Relaxed structures from a DFT study of interstitial O near the interface of amorphous HfO2 on amorphous InGaZn4O7

They can include metastable forms and reference structures, such as a clean host or a free molecule. Learned potentials proposed many of the starting structures, and made any amorphous part.

A periodic cell (Ga22Hf80In22O315Zn88, charge -1, net moment 1 μB), relaxed in HSE06:
527
Lattice="11 11 0 -11 11 0 0 0 26.5684" pbc="T T T"
O -6.61 8.585 0.121
O 4.387 8.595 0.095
O -0.052 7.103 0.548
O -0.053 18.108 0.548
O 2.936 6.464 0.632
O 2.938 17.461 0.64
In 1.522 2.507 0.806
In 1.47 13.513 0.832
O -4.235 8.941 0.922
O 6.757 8.946 0.915
O -1.291 9.481 0.9
O -1.289 20.491 0.886
Zn 0.139 10.786 1.041
Zn 0.156 21.786 1.034
Zn -3.659 7.078 1.107
Zn -3.661 18.088 1.098
O -4.843 5.528 1.317
O -4.832 16.531 1.315
O 1.295 4.457 1.414
Zn -8.145 8.355 1.429
Zn 2.856 8.357 1.411
O 1.865 9.962 1.409
Zn -5.084 12.761 1.417
Zn 5.904 12.767 1.408
O -9.147 9.95 1.482
O -5.827 10.948 1.523
O 5.159 10.957 1.492
O 1.281 15.468 1.455
In -3.023 10.479 1.584
In 7.969 10.486 1.565
Zn 4.423 6.033 1.948
O -0.114 1.586 1.986
O -0.13 12.575 2.017
Zn 4.414 17.026 1.968
Zn -7.675 11.04 2.146
Zn 3.314 11.061 2.121
Zn -0.841 7.904 2.181
Zn -0.831 18.916 2.18
O -3.168 12.404 2.292
O 7.831 12.415 2.261
O -8.349 12.852 2.428
Zn -5.469 9.122 2.516
Zn 5.511 9.14 2.498
O 2.627 12.863 2.451
O -5.559 14.185 2.603
O 5.411 14.192 2.592
Ga -1.687 2.348 2.731
O -2.111 4.106 2.674
Zn -4.09 4.348 2.701
O -2.094 15.104 2.679
Zn -4.073 15.357 2.693
O -2.576 7.224 2.782
Ga -1.693 13.342 2.765
O -2.569 18.225 2.775
O -6.79 7.796 2.877
O 4.199 7.799 2.859
Zn 1.486 5.157 3.16
Zn 1.478 16.164 3.198
O 3.47 5.383 3.552
O 0.119 6.485 3.642
O -3.96 9.934 3.582
O 7.031 9.944 3.567
O 3.459 16.401 3.601
Zn 0.996 1.816 3.679
Zn 0.99 12.839 3.704
In -7.248 14.192 3.706
In 3.74 14.196 3.723
O 0.118 17.495 3.664
O -0.743 9.157 3.925
O -0.753 20.156 3.925
O -7.029 10.57 4.011
O 3.973 10.587 3.983
In -1.966 5.688 4.113
In -1.952 16.688 4.114
O 1.729 3.499 4.374
Zn 8.196 8.649 4.4
Zn -2.781 8.674 4.448
Zn -5.232 11.196 4.412
Zn 5.766 11.206 4.409
O 1.73 14.518 4.421
O -1.046 1.864 4.471
O -1.037 12.867 4.503
O -3.917 4.867 4.621
Ga 3.575 7.003 4.595
O 2.178 8.367 4.568
O -3.896 15.863 4.615
Ga 3.6 18.024 4.616
O 2.177 19.345 4.591
Zn -0.857 10.931 4.739
Zn 10.116 10.935 4.713
Ga 0.405 7.93 4.758
Ga 0.394 18.942 4.781
O -5.986 13.054 5.032
O 5.01 13.068 5.044
O -9.733 11.291 5.075
O 1.275 11.312 5.088
Ga -8.272 10.021 5.174
Ga 2.733 10.037 5.152
Zn -4.62 14.336 5.471
Zn 6.36 14.358 5.503
O -2.723 7.18 5.666
O -5.96 7.381 5.705
O 5.035 7.373 5.67
O -2.726 18.187 5.657
Zn 1.018 4.654 5.828
O -0.974 4.941 5.839
Zn 1.046 15.685 5.893
O -0.961 15.954 5.852
Zn -1.448 3.038 6.071
Zn -4.485 6.14 6.079
O 2.366 6.059 6.067
O -2.105 10.39 6.116
O 8.879 10.432 6.112
Zn -1.435 14.053 6.097
Zn -4.487 17.136 6.053
O 2.382 17.088 6.221
O -5.003 10.829 6.403
O 5.988 10.835 6.397
Ga 1.188 1.329 6.63
O 0.094 7.921 6.568
Ga 1.188 12.362 6.638
O 0.077 18.937 6.587
O -3.23 13.404 6.723
O 7.761 13.413 6.741
Zn -5.691 8.948 6.834
Zn 5.3 8.948 6.788
Zn -6.32 12.313 6.775
Zn 4.675 12.318 6.786
O -5.652 15.478 6.845
O 0.459 2.975 6.877
O -7.729 9.489 6.895
O 3.281 9.533 6.872
Ga -3.32 11.492 6.937
O 0.474 14.01 6.916
O 5.353 15.505 6.894
Ga 7.658 11.503 6.958
Zn 3.687 5.309 7.329
In -1.551 6.569 7.316
In -1.549 17.561 7.309
Zn -0.845 20.573 7.345
Zn -0.791 9.571 7.386
O -8.146 12.11 7.378
O 2.848 12.152 7.401
Zn 1.955 7.698 7.487
Zn 3.714 16.333 7.468
Zn 2.012 18.69 7.549
O 0.108 0.292 7.702
O 0.079 11.34 7.691
O -3.39 5.55 7.986
O -3.399 16.55 7.959
O 6.193 8.344 8.448
O -4.725 8.351 8.436
In -4.459 14.695 8.423
In 6.576 14.69 8.442
Ga -8.323 10.47 8.493
Ga 2.665 10.501 8.479
O -5.766 13.03 8.517
O 5.238 13.05 8.515
O 3.408 6.854 8.553
Zn 0.617 3.885 8.665
O -0.349 5.558 8.699
O -1.611 8.396 8.745
O -3.306 11.266 8.748
Zn 0.638 14.902 8.713
O -0.322 16.588 8.711
O -1.674 19.411 8.727
O 2.577 4.144 8.833
O 1.43 9.157 8.806
O 7.664 11.255 8.768
O 3.502 17.902 8.767
O 2.598 15.173 8.925
O 1.462 20.112 8.866
Zn -7.68 13.384 9.202
Zn 3.316 13.382 9.227
Ga 0.257 0.943 9.427
Ga 0.249 11.947 9.43
Zn 4.459 8.312 9.489
In -4.262 6.517 9.61
O -6.807 10.274 9.641
O 4.186 10.28 9.615
Zn -5.234 11.517 9.597
Zn 5.739 11.553 9.625
In -4.254 17.503 9.593
Zn -6.432 8.337 9.697
O -0.313 2.609 9.794
In -3.27 9.362 9.825
O -8.941 11.823 9.807
O 2.045 11.818 9.831
O -0.334 13.611 9.804
In 7.673 9.367 9.864
O -5.674 15.967 10.002
O 5.363 15.953 10.061
In -0.133 19.956 10.227
In 3.234 5.593 10.284
In -0.036 8.974 10.312
Ga -0.713 5.95 10.432
O -0.878 10.905 10.376
O 10.113 10.921 10.372
Zn -2.738 12.41 10.412
O 7.372 14.137 10.413
O -3.649 14.173 10.391
In 3.307 16.58 10.423
Zn 8.263 12.355 10.461
Ga -0.694 16.944 10.451
O -2.529 17.111 10.844
O -2.556 6.123 10.854
O -4.751 8.072 10.945
O 0.568 7.13 10.971
O 6.398 7.989 10.99
O 0.54 18.173 11.012
O 3.742 7.485 11.14
O -4.051 11.035 11.1
O 6.893 11.019 11.128
O 4.081 13.121 11.052
O -6.955 13.192 11.056
Zn -5.451 14.449 11.364
Zn 5.572 14.382 11.368
O -1.993 8.887 11.492
O -1.971 19.914 11.5
Zn -2.548 4.29 11.627
O -7.256 7.372 11.564
In 3.376 10.967 11.563
In -7.663 11.107 11.559
Zn -2.53 15.287 11.611
O -0.537 4.588 11.691
O -0.495 15.582 11.696
Zn -0.224 2.651 11.75
Zn -0.22 13.641 11.765
O 1.61 9.854 11.949
O -9.398 9.972 11.977
O 2.443 4.825 12.089
Zn 2.116 7.96 12.135
Zn 2.024 19.102 12.077
Zn -1.582 10.669 12.226
O 2.457 15.727 12.151
Zn 9.527 10.648 12.272
O 9.117 12.613 12.309
O -1.917 12.657 12.285
Zn 2.759 2.857 12.402
Ga 5.128 7.919 12.439
Zn 2.773 13.701 12.403
Zn -2.753 7.417 12.489
Zn -2.757 18.434 12.478
Ga -5.832 8.06 12.591
O -6.257 9.871 12.618
O 4.758 9.725 12.679
Zn -4.586 10.861 12.95
O 1.059 1.958 12.97
Zn 0.614 5.465 13.029
Zn 6.424 10.76 12.996
O 1.05 12.878 12.966
Zn 0.628 16.488 13.049
O 5.184 15.004 13.206
O -5.808 15.052 13.207
O -4.491 7.031 13.406
O 6.529 7.127 13.475
O 3.79 11.97 13.452
O -7.291 12.055 13.492
O -2.796 15.148 13.532
O -2.789 4.109 13.553
O 1.262 7.184 13.691
O 3.837 7.173 13.653
Zn -9.898 10.94 13.722
Zn 1.045 10.874 13.682
O 1.464 18.18 13.681
Zn 3.551 5.201 13.81
O 6.593 12.615 13.835
O -4.445 12.663 13.821
Zn 3.523 15.98 13.806
O -1.453 17.69 13.832
O -1.556 6.699 13.887
O -0.818 10.032 13.875
Ga -2.724 13.325 13.864
Ga 8.311 13.283 13.878
Zn -4.476 16.188 13.941
O -0.734 21.015 13.934
Zn -4.469 5.11 13.961
Zn -0.336 8.153 14.279
O -3.833 9.609 14.276
Zn -0.251 19.125 14.29
O 2.959 3.331 14.401
O 7.279 9.635 14.359
O 2.965 14.159 14.426
O -0.053 4.316 14.628
O -6.48 8.167 14.599
Zn 4.075 10.336 14.637
Zn -6.904 10.353 14.592
O -0.03 15.3 14.602
Hf 4.857 13.24 14.703
Hf -6.186 13.317 14.691
O -8.754 9.769 14.902
O 2.201 9.777 14.889
Hf 1.156 2.748 14.999
Hf 1.126 13.694 14.995
O 4.604 8.429 15.194
O -1.686 12.563 15.173
O 9.357 12.574 15.214
Hf -1.714 5.292 15.327
Hf 2.551 7.721 15.316
Hf -1.703 16.278 15.295
Hf -2.263 10.364 15.375
Hf 2.6 18.737 15.354
Hf -4.481 7.862 15.499
Hf 8.852 10.354 15.459
O 3.068 16.766 15.503
O -3.739 5.914 15.615
Hf 6.665 7.9 15.558
O -9.981 11.89 15.59
O 0.957 11.866 15.598
O -3.693 16.927 15.608
O 2.874 5.784 15.718
O -6.22 11.74 16.02
O 4.82 11.714 16.046
O 0.61 8.004 16.091
O -2.544 8.378 16.108
O -5.948 14.822 16.092
O 5.079 14.795 16.058
O 0.668 18.935 16.08
O -2.405 19.36 16.142
O -2.81 3.8 16.236
O -2.809 14.783 16.203
O -0.777 10.034 16.634
O -3.46 11.494 16.555
O 7.618 11.48 16.619
O -0.666 21.008 16.748
O 1.835 3.288 16.844
Hf 1.304 10.25 16.849
O 1.824 14.309 16.816
Hf -9.623 10.274 16.86
O 5.434 6.549 17.04
O -5.612 6.583 17.01
O -5.153 9.125 16.964
O -1.183 6.05 17.122
O -8.046 8.743 17.127
O 6.04 9.105 17.113
O -1.173 17.004 17.076
O 2.851 8.723 17.194
Hf -2.257 13.108 17.209
Hf 8.762 13.132 17.234
Hf 3.362 15.636 17.192
Hf 3.349 4.652 17.271
Hf -4.407 4.729 17.373
Hf -0.914 8.056 17.43
Hf -4.402 15.751 17.362
Hf -0.766 18.966 17.516
Hf -5.154 11.088 17.659
Hf 5.886 11.077 17.693
O -0.747 14.505 18.043
O -0.74 3.537 18.067
Hf 4.489 7.938 18.122
O -9.058 11.693 18.101
O 1.924 11.677 18.074
Hf -6.513 7.936 18.171
O -0.866 1.054 18.345
O -0.869 12.04 18.31
O 7.239 13.846 18.329
O -3.739 13.868 18.323
O 2.984 17.241 18.384
Hf 0.905 2.299 18.522
O 3.056 6.255 18.535
Hf 0.894 13.276 18.511
O 4.885 15.264 18.521
O 0.32 9.364 18.628
O -6.063 15.287 18.561
O 0.596 20.212 18.623
O -3.317 5.814 18.747
O -3.289 16.855 18.743
O -2.252 8.647 18.919
O 4.673 9.904 18.921
O -6.28 9.894 18.963
O -3.529 11.26 19.021
O -2.133 19.644 18.954
O 7.444 11.247 19.086
O 2.335 3.814 19.216
Hf -1.432 5.129 19.196
O -5.891 12.499 19.217
O 5.092 12.493 19.233
O 2.312 14.801 19.2
Hf -1.415 16.103 19.168
O 0.194 17.662 19.211
O 0.298 6.814 19.356
Hf -1.661 10.597 19.562
Hf 9.303 10.618 19.593
O -5.378 7.429 19.841
O 5.607 7.455 19.827
Hf 4.17 14.213 20.101
Hf -6.783 14.25 20.118
Hf 1.808 16.66 20.1
Hf 1.832 5.665 20.17
Hf -3.345 7.676 20.295
Hf -3.783 12.985 20.299
Hf 7.178 12.99 20.336
Hf -3.333 18.653 20.251
O -2.361 3.635 20.374
Hf 1.038 8.753 20.374
O -2.346 14.612 20.381
O 0.616 2.018 20.523
O 0.622 12.973 20.514
Hf 1.136 19.869 20.458
O 2.384 10.279 20.597
O -8.581 10.382 20.634
Hf 4.344 10.947 20.552
Hf -6.616 10.994 20.565
O 2.705 18.554 20.697
O -0.084 4.661 20.759
O -2.028 12.104 20.848
O -0.068 15.641 20.757
O -2.033 6.391 20.946
O 2.644 7.538 20.861
O 8.954 12.131 20.871
O -0.146 10.31 21.046
O -2.042 17.372 20.951
O -0.152 21.363 21.026
O -5.077 14.4 21.132
O 5.874 14.413 21.121
O 3.318 12.64 21.177
O -7.637 12.697 21.183
O 3.531 15.951 21.208
O 3.545 4.926 21.282
O -2.662 9.498 21.29
O 8.334 9.514 21.289
O -4.83 11.52 21.447
O 6.134 11.515 21.45
Hf -1.011 2.749 21.566
Hf -0.996 13.721 21.572
Hf 4.705 7.347 21.68
Hf -6.312 7.375 21.681
Hf 1.568 11.7 21.847
O -6.273 9.436 21.881
O 4.732 9.414 21.868
Hf -9.403 11.812 21.876
O -0.049 18.947 22.041
O -0.044 7.934 22.055
O 6.727 7.949 22.138
O -4.291 7.963 22.167
O 1.382 16.894 22.328
O 1.374 5.826 22.382
Hf -0.81 5.891 22.498
Hf -0.803 16.868 22.469
O -5.269 5.875 22.644
O 5.773 5.863 22.648
Hf -4.386 10.015 22.701
Hf 6.622 10.002 22.675
O -3.135 13.519 22.7
O 7.823 13.532 22.672
O 1.652 3.073 22.889
Hf -1.089 9.835 22.865
O -0.174 12.126 22.948
O 1.711 14.191 22.939
Hf -1.085 20.855 22.854
O -0.171 1.111 22.98
O -9.47 9.69 22.981
O 1.532 9.71 23.025
Hf -4.461 15.042 22.995
Hf 6.511 15.059 22.985
Hf 2.914 15.625 23.143
O -0.736 3.92 23.216
Hf 2.864 4.515 23.18
O -0.706 14.915 23.208
O 3.623 7.317 23.396
Hf 1.594 7.667 23.397
O 3.566 18.283 23.367
Hf 1.529 18.668 23.446
O -2.743 5.472 23.453
O -2.72 16.458 23.47
O -2.709 10.85 23.566
O 8.289 10.869 23.553
O -6.396 14.44 23.631
O 4.598 14.464 23.632
O -2.141 8.226 23.772
O -8.515 11.886 23.753
O 2.357 11.946 23.788
O -2.145 19.251 23.776
Hf -3.896 7.07 24.105
Hf -3.883 18.066 24.087
O 5.718 11.599 24.242
O -5.27 11.585 24.253
Hf 0.447 2.451 24.516
O -0.017 6.723 24.473
O -4.923 8.887 24.499
O 6.096 8.893 24.479
Hf 0.521 13.442 24.491
O -0.039 17.714 24.484
Hf 7.72 12.475 24.635
Hf -3.233 12.475 24.651
O 2.47 5.642 24.834
O -0.268 9.703 24.793
O 2.442 16.669 24.844
O -0.232 20.683 24.772
Zn -1.91 4.134 24.91
Hf -6.913 12.828 24.859
Hf 4.046 12.851 24.85
Zn -1.873 15.114 24.899
Hf -9.161 10.409 24.978
Hf 1.816 10.396 25.018
O -3.838 14.534 24.988
O 7.149 14.554 24.972
O -1.503 2.089 25.144
O -1.461 13.079 25.129
O 2.122 8.371 25.246
O -5.408 6.104 25.252
O 5.612 6.103 25.255
O 2.15 19.405 25.255
O 2.364 2.91 25.488
Hf -7.104 7.137 25.463
Hf 3.911 7.126 25.458
Hf -1.138 8.083 25.64
O 2.381 13.904 25.565
Hf -1.152 19.093 25.644
O -0.049 4.118 25.72
O 3.657 10.998 25.748
O -0.022 15.093 25.735
O -7.341 11.001 25.799
O -2.809 6.996 25.91
O -2.81 18.001 25.907
O 0.83 0.883 26.025
Hf 5.555 10.161 26.044
Hf -5.44 10.153 26.077
O 0.819 11.882 26.052
O -3.722 11.366 26.324
O 7.277 11.357 26.302
Zn -5.106 15.38 26.269
Zn 5.878 15.38 26.268
Hf 1.082 5.647 26.365
O -5.94 13.598 26.405
O 5.075 13.587 26.379
Hf 1.076 16.633 26.39
